Relaxed structures: amorphous Fe61B17Ta15C7

A learned potential made each cell by melting and quenching, and DFT then relaxed it at 0 K.

A cell of the glass, with its volume free (17 B, 7 C, 61 Fe and 15 Ta atoms), relaxed in r2SCAN:
100
Lattice="10.3742 0 0 0 10.3742 0 0 0 10.3742" pbc="T T T"
Fe 3.809 1.878 0.207
Ta 7.466 3.033 0.295
Ta 9.534 5.206 0.353
Fe 7.978 0.37 0.484
Fe 8.701 8.168 0.522
B 5.508 4.942 0.607
Fe 7.108 6.106 0.724
Fe 6.336 8.749 0.696
Fe 1.526 3.198 0.887
Fe 2.221 5.9 1.141
Fe 4.498 6.802 1.212
Fe 2.386 8.475 1.159
C 9.283 9.833 1.485
B 9.621 3.207 1.634
C 0.437 6.586 1.621
Fe 4.059 3.909 1.661
Ta 5.882 0.765 1.77
Ta 2.271 0.654 2.035
Fe 9.975 1.204 2.166
C 4.097 1.983 2.199
C 2.333 4.285 2.264
Fe 4.433 8.976 2.404
Fe 0.519 4.733 2.521
Fe 0.311 8.895 2.457
Fe 9.146 6.926 2.576
Fe 6.807 7.625 2.56
Fe 7.865 2.146 2.75
Fe 8.235 4.571 2.703
Fe 5.966 5.352 2.733
B 3.152 7.276 2.786
Fe 8.377 9.611 3.169
Fe 1.291 6.848 3.464
Fe 4.229 0.671 3.655
Ta 5.361 3.079 3.697
Fe 3.375 5.268 3.667
Fe 2.41 2.892 3.752
Fe 10.206 2.917 3.913
Fe 2.405 9.034 3.877
Fe 4.833 7.358 4.041
Fe 6.21 9.388 4.135
B 8.909 1.09 4.169
Fe 0.426 0.266 4.442
B 1.195 4.811 4.453
Fe 9.652 5.576 4.454
B 2.494 0.645 4.723
Fe 6.818 1.302 4.805
Ta 7.587 6.934 4.828
Fe 7.818 3.69 5.043
Fe 5.364 5.428 5.184
Fe 0.065 8.207 5.165
B 3.995 3.85 5.43
Fe 2.857 7.148 5.507
B 0.891 6.187 5.602
Fe 4.134 1.765 5.657
Ta 4.26 9.591 5.705
Ta 8.133 9.677 5.942
C 8.554 5.137 6.042
Fe 9.478 1.856 6.053
Fe 1.65 1.965 6.123
Fe 10.369 4.14 6.146
Fe 2.236 4.61 6.153
Fe 1.783 9.47 6.471
Fe 5.821 3.431 6.561
Fe 5.734 7.743 6.554
B 10.194 10.274 6.593
B 7.526 2.214 6.68
Fe 9.478 6.617 6.828
B 3.526 3.114 6.974
Fe 6.898 5.766 7.045
C 7.779 7.733 6.979
Fe 6.05 0.773 7.086
Ta 4.096 5.443 7.497
Fe 1.409 7.06 7.49
Fe 3.659 8.018 7.736
B 0.205 2.772 7.794
Ta 8.594 3.976 7.977
B 5.091 9.457 7.969
Fe 0.839 0.826 8.085
Fe 9.881 8.727 8.098
Ta 3.436 0.63 8.203
B 6.782 2.5 8.33
Ta 8.627 1.037 8.374
Fe 2.304 2.873 8.543
Fe 4.796 2.837 8.655
Ta 7.175 9.001 8.661
Ta 1.187 4.886 8.813
B 9.983 6.527 8.761
Fe 7.997 6.698 8.99
Fe 1.99 8.921 8.984
Fe 6.291 4.658 9.074
Fe 5.346 6.927 9.346
Fe 5.937 0.776 9.496
B 2.925 6.907 9.614
Fe 10.154 2.47 9.93
Fe 3.727 4.742 9.901
B 1.81 1.458 9.998
Fe 4.26 9.101 10.019
Fe 0.688 7.401 10.184
C 2.565 0.014 10.299
Ta 0.259 10.109 10.308

A cell of the glass, with its volume free (17 B, 7 C, 61 Fe and 15 Ta atoms), relaxed in r2SCAN:
100
Lattice="10.3438 0 0 0 10.3438 0 0 0 10.3438" pbc="T T T"
B 0.751 0.669 0.019
Fe 4.755 1.645 0.125
Fe 6.529 8.005 0.268
C 5.439 6.122 0.509
Fe 9.281 0.783 0.965
Fe 8.787 8.447 1
Ta 2.817 0.016 1.106
Fe 3.482 5.524 1.055
C 7.477 3.858 1.189
Fe 4.303 7.945 1.165
Fe 10.196 6.322 1.303
Fe 5.485 4.149 1.357
Fe 2.012 7.435 1.408
B 7.466 9.868 1.396
Fe 5.504 10.005 1.395
Fe 3.308 2.896 1.512
Fe 0.502 9.382 1.482
Ta 7.683 5.984 1.585
Fe 1.042 2.021 1.685
Fe 9.445 3.532 1.745
Ta 7.004 1.834 1.842
B 4.538 1.129 2.361
Fe 1.638 4.732 2.536
Fe 5.405 6.253 2.547
Fe 6.774 8.342 2.665
B 9.395 1.75 2.886
B 3.816 4.587 2.952
B 1.04 6.614 3.104
Fe 8.525 10.13 3.102
Fe 7.194 3.981 3.343
Fe 3.159 6.566 3.382
B 2.679 3.206 3.505
Ta 9.459 7.862 3.503
Fe 0.51 0.36 3.587
Fe 4.822 2.851 3.572
Fe 9.694 5.184 3.582
Ta 4.303 9.112 3.619
C 8.981 3.108 3.718
Fe 1.786 8.692 3.666
Fe 2.833 1.175 3.797
Fe 0.634 2.908 3.941
Fe 5.955 0.743 4.029
B 5.64 7.307 4.182
Fe 7.489 6.3 4.337
Fe 8.498 1.411 4.786
Ta 5.318 5.038 4.971
Ta 7.18 8.982 5.034
Fe 2.775 4.603 5.056
Fe 0.831 6.829 5.164
B 9.277 6.097 5.523
Fe 6.3 2.409 5.642
Fe 3.081 7.363 5.571
Ta 8.494 3.873 5.77
Fe 0.557 4.51 5.765
Fe 2.426 9.815 5.787
Fe 3.959 2.543 5.896
Ta 10.101 9.908 5.979
Fe 5.267 7.5 6.061
Fe 5.032 10.105 6.123
Ta 1.391 1.897 6.329
Fe 8.92 7.85 6.539
B 9.348 1.692 6.725
B 1.892 5.941 6.728
Fe 7.462 6.055 6.823
Fe 7.578 0.365 6.893
Fe 3.898 5.586 7.119
Fe 1.055 7.994 7.258
Fe 5.938 4.205 7.37
Fe 10.251 5.819 7.641
C 5.625 6.277 7.597
Fe 2.072 4.107 7.676
Fe 3.469 8.376 7.674
Fe 3.435 0.547 7.758
B 3.3 2.507 7.85
C 7.79 4.463 7.892
Fe 5.434 1.853 8.001
Fe 7.861 2.51 7.961
Fe 10.244 3.186 8.002
Ta 6.532 8.306 7.979
C 5.763 10.312 7.991
B 8.866 9.317 8.121
Fe 9.799 0.874 8.629
Fe 1.565 9.805 8.799
Fe 2.193 6.316 8.898
Fe 8.797 7.388 9.208
Fe 6.585 5.756 9.297
Fe 4.491 6.928 9.299
Fe 1.991 2.025 9.372
Ta 4.13 4.087 9.362
Fe 4.56 9.557 9.481
Ta 7.265 0.233 9.596
C 0.073 6.05 9.646
Ta 8.869 4.53 9.741
Fe 6.578 3.104 9.848
B 9.748 9.528 9.776
B 8.539 2.147 9.904
Fe 0.712 7.879 9.853
B 2.841 8.275 9.863
B 10.242 2.459 10.188
Ta 1.322 4.347 10.328

A cell of the glass, with its volume free (17 B, 7 C, 61 Fe and 15 Ta atoms), relaxed in r2SCAN:
100
Lattice="10.3966 0 0 0 10.3966 0 0 0 10.3966" pbc="T T T"
Fe 9.257 3.336 0.228
B 5.564 5.402 0.244
Fe 2.28 8.36 0.268
Fe 7.171 2.17 0.487
Fe 8.761 7.66 0.551
B 3.926 4.964 0.66
Fe 4.819 8.981 0.737
Fe 2.091 6.054 0.948
Fe 7.377 9.985 1.229
Fe 4.947 1.164 1.351
Ta 2.943 2.991 1.508
Fe 5.509 3.913 1.736
Fe 4.565 6.784 1.713
B 6.501 7.983 1.767
C 3.639 10.138 1.778
Fe 9.335 5.649 1.899
Fe 6.939 5.895 1.904
Fe 1.662 0.311 2.017
Fe 0.714 4.104 1.974
Fe 0.545 7.663 1.976
Ta 9.663 1.775 2.097
Fe 9.601 9.669 2.145
Fe 8.008 3.676 2.527
Fe 2.83 8.516 2.675
Fe 6.505 1.799 2.918
Fe 8.207 7.985 2.987
B 4.833 5.466 3.297
Ta 5.383 9.307 3.314
B 0.831 9.413 3.279
C 2.203 3.748 3.433
Ta 2.398 5.798 3.528
Fe 3.641 0.696 3.598
B 6.321 4.684 3.708
B 4.313 7.133 3.74
Fe 7.845 10.395 3.684
Fe 1.633 2.057 3.917
Fe 6.312 6.882 3.879
Ta 4.359 3.243 4.03
B 8.271 1.996 4.096
Fe 8.206 5.486 4.143
B 1.29 7.981 4.218
Fe 10.284 6.469 4.263
Fe 10.086 0.791 4.363
Fe 9.756 8.851 4.623
Ta 9.894 3.592 4.911
B 8.393 7.366 5.031
Fe 3.154 8.042 5.03
Fe 1.792 10.049 4.995
Fe 7.058 3.337 5.169
Fe 5.973 1.193 5.271
Fe 4.495 5.619 5.411
B 5.193 7.694 5.364
Fe 6.961 8.939 5.373
C 0.825 5.166 5.452
Fe 2.324 3.856 5.626
Fe 3.209 1.598 5.778
C 8.341 4.656 5.885
Fe 8.371 1.076 6.115
Fe 2.033 6.399 6.194
Ta 4.468 9.696 6.235
B 10.272 10.167 6.195
Ta 6.87 6.177 6.323
Fe 9.671 6.131 6.599
Fe 0.735 8.318 6.64
Fe 5.068 3.425 6.659
B 4.12 7.297 6.833
Fe 8.682 8.528 6.879
Ta 0.348 1.877 7.117
B 2.656 8.331 7.08
B 6.816 10.22 7.074
Fe 2.095 0.082 7.412
Fe 0.933 4.443 7.523
Fe 3.599 5.115 7.585
Fe 4.493 1.204 7.73
Fe 6.732 1.983 7.689
Fe 6.229 8.247 7.744
Ta 8.338 3.879 7.838
Fe 2.733 2.717 7.871
B 10.055 10.009 7.889
Fe 5.927 5.275 8.477
Fe 8.147 6.657 8.631
Fe 1.992 6.799 8.576
Fe 3.789 8.888 8.595
B 1.684 8.957 8.708
C 10.081 3.132 8.807
Fe 10.221 7.898 8.868
Fe 8.746 1.334 9.034
Fe 8.248 9.284 9.113
Ta 6.007 0.141 9.4
C 5.333 8.377 9.406
Ta 4.958 3.178 9.616
Fe 2.442 4.52 9.61
Fe 4.167 6.621 9.619
C 2.85 2.625 9.798
Ta 10.295 5.399 9.761
Ta 3.021 0.504 9.957
Fe 0.929 2.352 10.084
Fe 6.513 7.257 10.246
Ta 0.183 10.18 10.173
Fe 7.524 4.821 10.316

A cell of the glass, with its volume free (17 B, 7 C, 61 Fe and 15 Ta atoms), relaxed in r2SCAN:
100
Lattice="10.3677 0 0 0 10.3677 0 0 0 10.3677" pbc="T T T"
Fe 3.609 0.122 0.034
Fe 5.867 8.441 0.008
Ta 5.946 4.172 0.192
B 5.665 0.108 0.333
Fe 8.624 4.543 0.496
B 8.026 8.616 0.624
Fe 0.92 1.194 0.74
Fe 8.494 1.956 0.682
Ta 1.514 7.306 0.723
B 3.684 8.38 0.832
C 1.417 3.096 0.959
Fe 0.633 4.988 0.987
Fe 4.783 6.601 1.146
Fe 9.963 9.53 1.278
B 10.1 3.11 1.352
B 2.542 4.142 1.38
Fe 5.263 1.815 1.47
Fe 9.253 7.032 1.522
Fe 7.249 0.077 1.647
Fe 2.33 9.564 1.843
Fe 4.441 4.249 2.151
Fe 4.878 9.326 2.2
Fe 6.907 5.438 2.313
Fe 6.904 7.89 2.292
Ta 2.849 1.89 2.474
B 3.214 7.691 2.452
Fe 2.444 5.736 2.637
C 0.38 5.938 2.678
Fe 9.204 4.557 2.795
Fe 9.504 1.656 2.908
Ta 7.068 2.83 2.962
Fe 0.98 3.61 3.005
C 3.48 0.046 3.218
Fe 0.841 7.792 3.229
Fe 8.761 9.305 3.306
B 6.618 9.648 3.426
Fe 0.878 10.161 3.4
B 4.736 2.786 3.505
Fe 5.219 0.729 3.78
C 1.108 1.71 3.849
Ta 4.916 6.592 3.754
Fe 8.568 6.679 3.788
Fe 3.344 8.876 4.22
B 7.61 4.797 4.278
Fe 3.196 4.309 4.493
Fe 5.631 4.347 4.529
Fe 0.552 5.54 4.643
Fe 7.586 0.891 4.7
Fe 9.214 3.422 4.927
Fe 2.443 6.895 4.964
Fe 10.099 0.718 5.169
Ta 2.641 0.837 5.233
Fe 9.93 8.253 5.193
B 1.572 8.985 5.242
Fe 1.165 2.985 5.251
C 8.704 9.713 5.251
Ta 6.967 8.356 5.37
Fe 5.026 2.278 5.536
B 4.511 7.741 5.643
Fe 5.003 9.971 5.988
Fe 7.222 3.665 6.199
Ta 8.68 5.935 6.223
Fe 5.884 5.888 6.392
Fe 3.31 3.378 6.735
Fe 0.752 7.157 6.836
Fe 3.025 8.671 6.805
Fe 0.664 4.556 6.909
Fe 9.34 1.98 6.99
Ta 3.326 5.947 7.15
Fe 8.59 9.823 7.138
Ta 6.575 1.215 7.165
C 9.148 3.961 7.205
Ta 0.815 9.95 7.303
Fe 1.394 2.102 7.395
Fe 5.186 7.92 7.541
B 6.674 9.292 7.543
Fe 3.692 1.149 7.631
Fe 5.37 3.761 7.877
Fe 7.442 7.38 8.037
B 2.221 4.161 8.312
B 7.016 5.263 8.447
B 1.648 8.094 8.514
Fe 9.087 5.449 8.611
B 2.799 9.71 8.575
Fe 5.039 9.917 8.638
Ta 7.86 3.03 8.797
Fe 1.264 5.966 8.887
B 1.878 0.914 9.035
Fe 5.315 6.172 9.013
Fe 9.765 0.779 9.181
Ta 9.671 8.119 9.219
Ta 0.323 3.301 9.347
Fe 3.492 7.826 9.304
Fe 5.661 1.749 9.496
Fe 7.558 10.146 9.468
Ta 3.167 2.7 9.896
Fe 3.298 5.259 9.989
Fe 1.311 9.54 9.977
C 10.073 6.19 10.153
Fe 7.363 6.573 10.363
